Relaxed surfaces of MgZnTe2 (P-4m2)

Miller indices refer to the conventional cell with roughly a = 4.4 Å, c = 6.3 Å. A slab's termination, or an adsorbate's site, needn't be the most stable one. Unless it was free, the lattice is the bulk crystal's, which may come from another functional.

A (112) slab (4 Mg, 8 Te and 4 Zn atoms), relaxed in RPBE:
16
Lattice="6.4136 0 0 0 9.1007 0 0 0 21.2643" pbc="T T F"
Te 4.93 2.238 6.972
Te 4.746 6.962 7.084
Zn 6.087 0.021 7.84
Mg 6.085 4.629 7.798
Mg 3.363 2.301 9.304
Zn 3.366 6.876 9.374
Te 1.722 9.082 9.542
Te 1.768 4.653 9.613
Te 4.929 2.401 11.722
Te 4.975 6.83 11.651
Zn 0.16 4.607 11.891
Mg 0.156 0.081 11.961
Zn 2.88 2.361 13.425
Mg 2.878 6.854 13.466
Te 1.54 4.521 14.18
Te 1.723 0.144 14.292

A (112) slab with CO added as an adsorbate (1 C, 4 Mg, 1 O, 8 Te and 4 Zn atoms), relaxed in RPBE with the first 8 atoms held:
18
Lattice="6.4136 0 0 0 9.1007 0 0 0 21.2643" pbc="T T F"
Te 4.93 2.238 5.722
Te 4.746 6.962 5.834
Mg 6.085 4.629 6.548
Zn 6.087 0.021 6.59
Mg 3.363 2.301 8.054
Zn 3.366 6.876 8.124
Te 1.722 9.082 8.292
Te 1.768 4.653 8.363
Te 4.957 6.832 10.404
Te 4.931 2.398 10.482
Zn 0.158 4.628 10.627
Mg 0.163 0.062 10.7
Zn 2.879 2.366 12.181
Mg 3.027 6.851 12.42
Te 1.53 4.525 12.924
Te 1.709 0.155 13.048
C 4.287 6.824 14.444
O 4.771 6.846 15.473
